Relaxed structures: I4/mmm Gd2BiO2(101) on Fm-3m Cu(111)

3 cells of Gd2BiO2(101) on 15 of Cu(111), with [1-1-1] along [10-1]; the film is strained by +4.7% and −3.5% in the plane and +0.7% along its normal. The learned potential PET-MAD placed the film on the substrate, for up to three pairs of terminations. DFT then relaxed up to 6 Å on each side of the interface, with the rest of the substrate held and the rest of the film rigid, and the same atoms of each slab alone.

The interface (12 Bi, 90 Cu, 24 Gd and 24 O atoms), relaxed in r2SCAN+rVV10:
150
Lattice="-7.5718 0 0 3.7859 -10.929 0 0 0 40.32" pbc="T T F"
Cu -2.523 -10.205 7.268
Cu 0.001 -10.205 7.268
Cu 2.524 -10.205 7.268
Cu -3.785 -8.019 7.268
Cu -1.261 -8.019 7.268
Cu 1.262 -8.019 7.268
Cu -5.047 -5.834 7.268
Cu -2.523 -5.834 7.268
Cu 0.001 -5.834 7.268
Cu -3.785 -3.648 7.268
Cu -1.261 -3.648 7.268
Cu 1.262 -3.648 7.268
Cu -5.047 -1.462 7.268
Cu -2.523 -1.462 7.268
Cu 0.001 -1.462 7.268
Cu -3.786 -9.477 9.295
Cu -1.262 -9.477 9.295
Cu 1.262 -9.477 9.295
Cu -2.524 -7.291 9.295
Cu 0 -7.291 9.295
Cu 2.524 -7.291 9.295
Cu -3.786 -5.106 9.295
Cu -1.262 -5.106 9.295
Cu 1.262 -5.106 9.295
Cu -5.048 -2.92 9.295
Cu -2.524 -2.92 9.295
Cu 0 -2.92 9.295
Cu -6.31 -0.734 9.295
Cu -3.786 -0.734 9.295
Cu -1.262 -0.734 9.295
Cu -3.781 -10.927 11.328
Cu -1.257 -10.927 11.328
Cu 1.267 -10.927 11.328
Cu -2.519 -8.741 11.328
Cu 0.005 -8.741 11.328
Cu 2.529 -8.741 11.328
Cu -3.781 -6.555 11.328
Cu -1.257 -6.555 11.328
Cu 1.267 -6.555 11.328
Cu -5.043 -4.369 11.328
Cu -2.519 -4.369 11.328
Cu 0.005 -4.369 11.328
Cu -6.305 -2.184 11.328
Cu -3.781 -2.184 11.328
Cu -1.257 -2.184 11.328
Cu -2.525 -10.213 13.38
Cu 0.007 -10.205 13.365
Cu 2.518 -10.204 13.37
Cu -3.773 -8.023 13.398
Cu -1.259 -8.013 13.368
Cu 1.272 -8.013 13.375
Cu -5.015 -5.837 13.376
Cu -2.509 -5.836 13.391
Cu 0.011 -5.828 13.361
Cu -3.78 -3.652 13.392
Cu -6.282 -3.649 13.371
Cu -1.251 -3.646 13.365
Cu -5.047 -1.459 13.388
Cu -2.515 -1.467 13.366
Cu 0.007 -1.455 13.375
Cu -3.787 -9.502 15.441
Cu -1.265 -9.483 15.379
Cu 1.274 -9.474 15.416
Cu 0.014 -7.279 15.423
Cu -1.22 -5.107 15.43
Cu 1.318 -5.126 15.388
Cu -2.49 -2.933 15.436
Cu 0.061 -2.924 15.388
Cu -3.752 -0.743 15.417
Cu -1.243 -0.736 15.416
Cu -5.023 -7.294 15.464
Cu -2.507 -7.297 15.457
Cu -3.731 -5.123 15.454
Cu -5.007 -2.905 15.463
Cu -6.301 -0.75 15.461
Cu 1.307 -10.926 17.446
Cu -0.066 -8.75 17.383
Cu -4.964 -4.38 17.424
Cu 0.131 -4.343 17.367
Cu -1.127 -2.217 17.383
Cu -5.023 -0.009 17.406
Cu -2.546 -8.761 17.458
Cu 2.538 -8.735 17.498
Cu -1.288 -6.592 17.505
Cu 1.263 -6.547 17.497
Cu -2.457 -4.385 17.528
Cu -3.698 -2.195 17.549
Cu -7.523 -0.02 17.536
Cu -3.785 -6.563 17.561
Cu -6.191 -2.179 17.599
Bi 0.932 -9.172 19.721
Bi -0.686 -5.171 19.729
Bi -1.988 -1.483 19.783
O -5.683 -2.545 20.249
O -3.021 -9.825 20.319
O -4.329 -6.199 20.273
Gd -4.091 -4.034 20.378
Gd -5.281 -0.414 20.422
Gd -2.743 -7.675 20.455
Gd 3.121 -10.3 21.93
Gd 1.808 -6.666 21.893
Gd 0.509 -3.011 21.902
O -4.104 -8.126 22.229
O -5.384 -4.48 22.191
O -6.593 -0.852 22.232
Bi -0.395 -8.967 23.084
Bi -1.445 -5.732 23.102
Bi -2.814 -1.913 23.161
O -3.99 -10.131 24.139
O -5.257 -6.475 24.109
O -6.539 -2.845 24.117
Gd -3.597 -7.947 24.4
Gd -4.871 -4.301 24.373
Gd -6.102 -0.667 24.404
Gd 2.023 -10.674 25.665
Gd 0.761 -7.031 25.665
Gd -0.501 -3.388 25.665
O 2.403 -8.472 25.991
O 1.141 -4.829 25.991
O -0.121 -1.186 25.991
Bi -1.345 -9.441 26.931
Bi -2.607 -5.798 26.931
Bi -3.869 -2.155 26.931
O 2.486 -10.416 27.861
O 1.224 -6.773 27.861
O -0.038 -3.13 27.861
Gd -4.707 -8.213 28.187
Gd -5.969 -4.57 28.187
Gd -7.231 -0.927 28.187
Gd -0.396 -7.303 29.263
Gd -1.658 -3.66 29.263
Gd -2.92 -0.017 29.263
O 1.236 -8.783 29.681
O -0.026 -5.14 29.681
O -1.288 -1.497 29.681
Bi -2.6 -9.79 30.937
Bi -3.862 -6.147 30.937
Bi -5.124 -2.504 30.937
O 1.335 -10.769 31.515
O 0.073 -7.126 31.515
O -1.189 -3.483 31.515
Gd 1.672 -8.615 31.802
Gd 0.41 -4.972 31.802
Gd -0.851 -1.329 31.802
Gd -1.372 -7.618 32.966
Gd -2.634 -3.975 32.966
Gd -3.896 -0.332 32.966
O 0.136 -9.127 33.422
O -1.126 -5.484 33.422
O -2.388 -1.841 33.422

The strained slab of I4/mmm Gd2BiO2(101) alone (12 Bi, 24 Gd and 24 O atoms), relaxed in r2SCAN+rVV10:
60
Lattice="-7.5718 0 0 3.7859 -10.929 0 0 0 26.88" pbc="T T F"
Bi 0.573 -8.872 6.747
Bi -0.714 -5.18 6.744
Bi -1.952 -1.577 6.741
O -3.021 -9.764 6.926
O -4.288 -6.132 6.923
O -5.544 -2.482 6.924
Gd -2.721 -7.623 7.208
Gd -3.99 -3.989 7.199
Gd -5.253 -0.339 7.201
Gd 3.13 -10.214 8.572
Gd 1.863 -6.576 8.569
Gd 0.613 -2.926 8.576
O -4.023 -8.038 8.925
O -5.287 -4.4 8.923
O -6.546 -0.75 8.925
Bi -0.234 -9.094 9.796
Bi -1.502 -5.437 9.788
Bi -2.755 -1.813 9.79
O -3.944 -10.04 10.8
O -5.209 -6.399 10.799
O -6.464 -2.752 10.803
Gd -3.539 -7.863 11.095
Gd -4.799 -4.223 11.094
Gd -6.061 -0.574 11.096
Gd 2.074 -10.582 12.323
Gd 0.812 -6.939 12.323
Gd -0.449 -3.296 12.323
O 2.454 -8.38 12.649
O 1.192 -4.737 12.649
O -0.07 -1.094 12.649
Bi -1.294 -9.35 13.589
Bi -2.556 -5.707 13.589
Bi -3.818 -2.064 13.589
O 2.537 -10.324 14.519
O 1.275 -6.681 14.519
O 0.013 -3.038 14.519
Gd -4.656 -8.122 14.845
Gd -5.918 -4.479 14.845
Gd -7.18 -0.836 14.845
Gd 0.918 -10.854 15.921
Gd -0.344 -7.212 15.921
Gd -1.606 -3.569 15.921
O 1.287 -8.691 16.34
O 0.025 -5.048 16.34
O -1.237 -1.405 16.34
Bi -2.549 -9.699 17.595
Bi -3.811 -6.056 17.595
Bi -5.073 -2.413 17.595
O 1.386 -10.678 18.173
O 0.124 -7.035 18.173
O -1.138 -3.392 18.173
Gd 1.724 -8.524 18.46
Gd 0.462 -4.881 18.46
Gd -0.8 -1.238 18.46
Gd -1.321 -7.526 19.624
Gd -2.583 -3.883 19.624
Gd -3.845 -0.24 19.624
O 0.188 -9.035 20.08
O -1.074 -5.392 20.08
O -2.336 -1.749 20.08

The interface (12 Bi, 90 Cu, 24 Gd and 24 O atoms), relaxed in r2SCAN+rVV10:
150
Lattice="-7.5718 0 0 3.7859 -10.929 0 0 0 38.4" pbc="T T F"
Cu -2.523 -10.205 6.576
Cu 0.001 -10.205 6.576
Cu 2.524 -10.205 6.576
Cu -3.785 -8.019 6.576
Cu -1.261 -8.019 6.576
Cu 1.262 -8.019 6.576
Cu -5.047 -5.834 6.576
Cu -2.523 -5.834 6.576
Cu 0.001 -5.834 6.576
Cu -3.785 -3.648 6.576
Cu -1.261 -3.648 6.576
Cu 1.262 -3.648 6.576
Cu -5.047 -1.462 6.576
Cu -2.523 -1.462 6.576
Cu 0.001 -1.462 6.576
Cu -3.786 -9.477 8.603
Cu -1.262 -9.477 8.603
Cu 1.262 -9.477 8.603
Cu -2.524 -7.291 8.603
Cu 0 -7.291 8.603
Cu 2.524 -7.291 8.603
Cu -3.786 -5.106 8.603
Cu -1.262 -5.106 8.603
Cu 1.262 -5.106 8.603
Cu -5.048 -2.92 8.603
Cu -2.524 -2.92 8.603
Cu 0 -2.92 8.603
Cu -6.31 -0.734 8.603
Cu -3.786 -0.734 8.603
Cu -1.262 -0.734 8.603
Cu -3.781 -10.927 10.636
Cu -1.257 -10.927 10.636
Cu 1.267 -10.927 10.636
Cu -2.519 -8.741 10.636
Cu 0.005 -8.741 10.636
Cu 2.529 -8.741 10.636
Cu -3.781 -6.555 10.636
Cu -1.257 -6.555 10.636
Cu 1.267 -6.555 10.636
Cu -5.043 -4.369 10.636
Cu -2.519 -4.369 10.636
Cu 0.005 -4.369 10.636
Cu -6.305 -2.184 10.636
Cu -3.781 -2.184 10.636
Cu -1.257 -2.184 10.636
Cu -2.523 -10.211 12.679
Cu 0.014 -10.213 12.675
Cu 2.525 -10.206 12.691
Cu -3.783 -8.013 12.668
Cu -1.235 -8.02 12.685
Cu 1.262 -8.019 12.703
Cu -5.051 -5.826 12.665
Cu -2.502 -5.836 12.651
Cu -0.001 -5.844 12.702
Cu -1.256 -3.653 12.706
Cu -3.794 -3.629 12.665
Cu 1.254 -3.648 12.689
Cu -2.504 -1.465 12.695
Cu -0.002 -1.46 12.706
Cu -5.063 -1.438 12.672
Cu -3.722 -5.113 14.621
Cu -3.766 -9.474 14.705
Cu -1.229 -9.493 14.694
Cu 1.249 -9.498 14.739
Cu -5.037 -7.268 14.717
Cu -2.471 -7.294 14.679
Cu 1.252 -5.128 14.723
Cu -5.052 -2.857 14.683
Cu -3.765 -0.757 14.715
Cu -1.252 -5.128 14.776
Cu -2.522 -2.936 14.757
Cu -0.003 -2.929 14.768
Cu -6.328 -0.729 14.801
Cu -1.255 -0.734 14.785
Cu 0.034 -7.301 14.859
Cu -4.929 -4.356 16.492
Cu -3.677 -6.527 16.644
Cu -1.213 -10.921 16.728
Cu -2.439 -8.709 16.672
Cu 2.5 -8.738 16.653
Cu 3.759 -10.869 16.835
Cu 0.013 -4.414 16.787
Cu -6.288 -2.245 16.827
Cu -1.282 -2.18 16.817
Cu -2.56 -0.007 16.818
Cu 0.014 -8.764 16.924
Cu 1.338 -6.543 16.938
Cu -2.471 -4.357 16.892
Cu -3.745 -2.177 16.867
Cu -1.221 -6.563 16.969
O -3.99 -10.127 18.794
O 2.212 -6.473 18.797
O -6.54 -2.752 18.811
Gd -3.745 -7.95 19.21
Gd -5.007 -4.314 19.178
Gd -6.169 -0.63 19.305
Gd 1.823 -10.682 20.113
Gd 0.506 -7.026 20.143
Gd -0.72 -3.355 20.123
O 2.115 -8.53 20.533
O 0.851 -4.862 20.531
O -0.357 -1.211 20.57
Bi -2.781 -5.805 21.419
Bi -3.941 -2.307 21.434
Bi -1.549 -9.373 21.467
O 2.162 -10.507 22.39
O 0.916 -6.854 22.393
O -0.338 -3.208 22.396
Gd 2.555 -8.329 22.76
Gd 1.298 -4.678 22.759
Gd 0.035 -1.032 22.788
Gd -0.643 -7.394 23.994
Gd -1.905 -3.751 23.994
Gd -3.167 -0.108 23.994
O 0.999 -8.835 24.32
O -0.263 -5.192 24.32
O -1.525 -1.549 24.32
Bi -2.75 -9.804 25.26
Bi -4.012 -6.161 25.26
Bi -5.274 -2.518 25.26
O 1.082 -10.779 26.19
O -0.18 -7.136 26.19
O -1.442 -3.493 26.19
Gd 1.46 -8.576 26.516
Gd 0.198 -4.933 26.516
Gd -1.064 -1.29 26.516
Gd -1.734 -7.645 27.68
Gd -2.996 -4.002 27.68
Gd -4.258 -0.359 27.68
O -0.099 -9.123 28.02
O -1.361 -5.48 28.02
O -2.623 -1.837 28.02
Bi -3.824 -10.053 28.997
Bi -5.086 -6.41 28.997
Bi -6.348 -2.767 28.997
O -1.292 -7.479 29.859
O -2.554 -3.836 29.859
O -3.816 -0.193 29.859
Gd 0.34 -8.964 30.215
Gd -0.922 -5.321 30.215
Gd -2.184 -1.678 30.215
Gd -2.618 -7.915 31.511
Gd -3.88 -4.272 31.511
Gd -5.142 -0.629 31.511
O -1.09 -9.427 31.812
O -2.352 -5.784 31.812
O -3.614 -2.141 31.812
Bi 2.925 -10.304 32.005
Bi 1.663 -6.661 32.005
Bi 0.401 -3.018 32.005

The strained slab of I4/mmm Gd2BiO2(101) alone (12 Bi, 24 Gd and 24 O atoms), relaxed in r2SCAN+rVV10:
60
Lattice="-7.5718 0 0 3.7859 -10.929 0 0 0 26.88" pbc="T T F"
O 3.338 -10.136 6.761
O 2.076 -6.493 6.761
O 0.815 -2.85 6.761
Gd -3.942 -7.985 7.224
Gd -5.204 -4.342 7.224
Gd -6.467 -0.698 7.224
Gd 1.782 -10.64 8.396
Gd 0.521 -6.997 8.396
Gd -0.741 -3.354 8.396
O 2.167 -8.472 8.7
O 0.905 -4.829 8.699
O -0.357 -1.185 8.699
Bi -1.45 -9.472 9.224
Bi -2.712 -5.83 9.224
Bi -3.974 -2.186 9.226
O 2.256 -10.46 10.539
O 0.994 -6.817 10.539
O -0.267 -3.174 10.539
Gd 2.651 -8.283 10.952
Gd 1.389 -4.641 10.952
Gd 0.127 -0.998 10.952
Gd -0.642 -7.388 12.054
Gd -1.904 -3.745 12.054
Gd -3.166 -0.102 12.054
O 1 -8.829 12.38
O -0.262 -5.186 12.38
O -1.524 -1.543 12.38
Bi -2.748 -9.799 13.32
Bi -4.01 -6.156 13.32
Bi -5.272 -2.513 13.32
O 1.083 -10.773 14.25
O -0.179 -7.13 14.25
O -1.441 -3.487 14.25
Gd 1.462 -8.571 14.576
Gd 0.2 -4.928 14.576
Gd -1.062 -1.285 14.576
Gd -1.733 -7.639 15.741
Gd -2.995 -3.996 15.741
Gd -4.257 -0.353 15.741
O -0.098 -9.117 16.08
O -1.36 -5.475 16.08
O -2.622 -1.831 16.08
Bi -3.822 -10.048 17.058
Bi -5.085 -6.405 17.058
Bi -6.346 -2.762 17.058
O -1.29 -7.473 17.92
O -2.552 -3.83 17.92
O -3.814 -0.188 17.92
Gd 0.342 -8.958 18.276
Gd -0.92 -5.315 18.276
Gd -2.183 -1.672 18.276
Gd -2.617 -7.909 19.572
Gd -3.879 -4.266 19.572
Gd -5.141 -0.623 19.572
O -1.088 -9.421 19.873
O -2.35 -5.778 19.873
O -3.612 -2.135 19.873
Bi 2.926 -10.299 20.065
Bi 1.664 -6.656 20.065
Bi 0.403 -3.013 20.065

The interface (12 Bi, 90 Cu, 24 Gd and 24 O atoms), relaxed in r2SCAN+rVV10:
150
Lattice="-7.5718 0 0 3.7859 -10.929 0 0 0 40.32" pbc="T T F"
Cu -2.523 -10.205 7.294
Cu 0.001 -10.205 7.294
Cu 2.524 -10.205 7.294
Cu -3.785 -8.019 7.294
Cu -1.261 -8.019 7.294
Cu 1.262 -8.019 7.294
Cu -5.047 -5.834 7.294
Cu -2.523 -5.834 7.294
Cu 0.001 -5.834 7.294
Cu -3.785 -3.648 7.294
Cu -1.261 -3.648 7.294
Cu 1.262 -3.648 7.294
Cu -5.047 -1.462 7.294
Cu -2.523 -1.462 7.294
Cu 0.001 -1.462 7.294
Cu -3.786 -9.477 9.322
Cu -1.262 -9.477 9.322
Cu 1.262 -9.477 9.322
Cu -2.524 -7.291 9.322
Cu 0 -7.291 9.322
Cu 2.524 -7.291 9.322
Cu -3.786 -5.106 9.322
Cu -1.262 -5.106 9.322
Cu 1.262 -5.106 9.322
Cu -5.048 -2.92 9.322
Cu -2.524 -2.92 9.322
Cu 0 -2.92 9.322
Cu -6.31 -0.734 9.322
Cu -3.786 -0.734 9.322
Cu -1.262 -0.734 9.322
Cu -3.781 -10.927 11.354
Cu -1.257 -10.927 11.354
Cu 1.267 -10.927 11.354
Cu -2.519 -8.741 11.354
Cu 0.005 -8.741 11.354
Cu 2.529 -8.741 11.354
Cu -3.781 -6.555 11.354
Cu -1.257 -6.555 11.354
Cu 1.267 -6.555 11.354
Cu -5.043 -4.369 11.354
Cu -2.519 -4.369 11.354
Cu 0.005 -4.369 11.354
Cu -6.305 -2.184 11.354
Cu -3.781 -2.184 11.354
Cu -1.257 -2.184 11.354
Cu -2.514 -10.218 13.421
Cu -0.015 -10.205 13.384
Cu 2.523 -10.209 13.389
Cu -3.787 -8.016 13.391
Cu -1.256 -8.038 13.428
Cu 1.247 -8.01 13.378
Cu 0 -5.853 13.406
Cu -5.069 -5.826 13.367
Cu -2.524 -5.835 13.39
Cu 1.237 -3.654 13.427
Cu -3.791 -3.623 13.378
Cu -1.262 -3.646 13.426
Cu -5.07 -1.474 13.395
Cu 0.004 -1.474 13.42
Cu -2.522 -1.444 13.381
Cu -3.831 -5.084 15.344
Cu -3.768 -9.487 15.42
Cu 1.237 -9.453 15.367
Cu -2.496 -7.31 15.426
Cu 2.488 -7.28 15.387
Cu -1.224 -5.148 15.424
Cu -2.53 -2.851 15.419
Cu -1.237 -0.752 15.437
Cu -3.834 -0.747 15.39
Cu 1.243 -5.118 15.482
Cu -5.082 -2.936 15.483
Cu -6.299 -0.765 15.512
Cu -1.239 -9.508 15.559
Cu -0.007 -7.329 15.558
Cu -0.019 -2.928 15.58
Cu -2.541 -4.368 17.221
Cu 1.209 -10.893 17.255
Cu -3.794 -6.535 17.291
Cu 2.48 -8.743 17.357
Cu 3.777 -10.92 17.46
Cu -2.542 -8.729 17.495
Cu -5.064 -4.391 17.546
Cu -3.826 -2.145 17.476
Cu -1.308 -6.564 17.582
Cu 1.25 -6.565 17.565
Cu -0.05 -4.402 17.583
Cu -5.053 -0.003 17.634
Cu -6.325 -2.188 17.658
Cu -1.31 -2.172 17.694
Cu -0.004 -8.742 17.815
Gd -2.979 -3.851 19.82
Gd -4.352 -7.413 19.897
Gd -1.921 -0.021 19.885
O -1.519 -2.196 19.968
O -4.031 -9.565 20.091
O -2.722 -5.993 20.147
Bi 1.166 -4.593 20.089
Bi -5.36 -1.53 20.23
Bi -0.142 -8.515 20.813
O -3.799 -7.613 22.026
O -2.476 -3.965 21.968
O -1.287 -0.303 21.98
Gd -0.865 -2.453 22.13
Gd -3.374 -9.787 22.183
Gd -2.11 -6.171 22.23
Gd 0.922 -10.681 23.464
Gd 2.169 -7.085 23.468
Gd -4.092 -3.422 23.45
O -2.471 -1.939 23.732
O 2.605 -9.252 23.771
O -3.734 -5.592 23.75
Bi 0.235 -4.44 24.697
Bi -6.222 -1.092 24.678
Bi -1.149 -8.233 24.866
O 1.475 -10.898 25.609
O -4.835 -7.255 25.609
O -3.573 -3.612 25.609
Gd 3.115 -9.457 25.934
Gd -3.194 -5.814 25.934
Gd -1.932 -2.171 25.934
Gd -0.046 -10.362 27.168
Gd 1.216 -6.719 27.168
Gd -5.094 -3.076 27.168
O 1.595 -8.921 27.494
O -4.715 -5.278 27.494
O -3.453 -1.635 27.494
Bi -2.153 -7.952 28.434
Bi -0.891 -4.309 28.434
Bi -7.201 -0.666 28.434
O 0.45 -10.56 29.362
O 1.712 -6.918 29.362
O -4.598 -3.275 29.362
Gd 2.157 -9.101 29.575
Gd -4.153 -5.459 29.575
Gd -2.891 -1.815 29.575
Gd -0.88 -10.111 31.095
Gd 0.382 -6.468 31.095
Gd -5.927 -2.825 31.095
O 0.743 -8.63 31.243
O -5.567 -4.987 31.243
O -4.305 -1.344 31.243
Bi -2.93 -7.71 31.844
Bi -1.668 -4.067 31.844
Bi -0.406 -0.424 31.844
Gd 1.581 -8.921 33.145
Gd -4.728 -5.278 33.145
Gd -3.466 -1.635 33.145
O 0.033 -10.42 33.209
O 1.295 -6.777 33.209
O -5.015 -3.134 33.209

The strained slab of I4/mmm Gd2BiO2(101) alone (12 Bi, 24 Gd and 24 O atoms), relaxed in r2SCAN+rVV10:
60
Lattice="-7.5718 0 0 3.7859 -10.929 0 0 0 26.88" pbc="T T F"
O 3.112 -9.418 6.748
O -3.154 -5.831 6.747
Gd -3.44 -3.659 6.73
O -1.927 -2.099 6.748
Gd 1.503 -10.871 6.779
Gd -4.797 -7.257 6.782
Bi 1.094 -4.573 7.872
Bi -5.474 -1.436 7.878
Bi -0.26 -8.443 8.038
O -4 -7.543 8.735
O -2.694 -3.915 8.714
O -1.491 -0.228 8.733
Gd -3.587 -9.718 8.89
Gd -2.323 -6.096 8.89
Gd -1.078 -2.401 8.888
Gd 2.058 -7.027 10.348
Gd -4.228 -3.402 10.331
Gd 0.797 -10.661 10.355
O 2.542 -9.225 10.594
O -3.769 -5.595 10.591
O -2.53 -1.931 10.591
Bi -1.259 -8.185 11.803
Bi 0.014 -4.533 11.769
Bi -6.314 -0.924 11.765
O 1.41 -10.878 12.465
O -4.9 -7.235 12.465
O -3.638 -3.592 12.465
Gd 3.05 -9.437 12.791
Gd -3.259 -5.794 12.791
Gd -1.998 -2.151 12.791
Gd -0.111 -10.342 14.025
Gd 1.151 -6.699 14.025
Gd -5.159 -3.056 14.025
O 1.53 -8.901 14.351
O -4.779 -5.258 14.351
O -3.518 -1.615 14.351
Bi -2.218 -7.931 15.291
Bi -0.956 -4.288 15.291
Bi -7.266 -0.645 15.291
O 0.385 -10.54 16.219
O 1.647 -6.897 16.219
O -4.663 -3.254 16.219
Gd 2.092 -9.081 16.431
Gd -4.218 -5.438 16.431
Gd -2.956 -1.795 16.431
Gd -0.945 -10.09 17.952
Gd 0.317 -6.447 17.952
Gd -5.992 -2.804 17.952
O 0.678 -8.61 18.099
O -5.632 -4.967 18.099
O -4.37 -1.324 18.099
Bi -2.995 -7.69 18.701
Bi -1.733 -4.047 18.701
Bi -0.471 -0.404 18.701
Gd 1.516 -8.901 20.001
Gd -4.793 -5.258 20.001
Gd -3.531 -1.615 20.001
O -0.032 -10.4 20.066
O 1.23 -6.757 20.066
O -5.08 -3.114 20.066
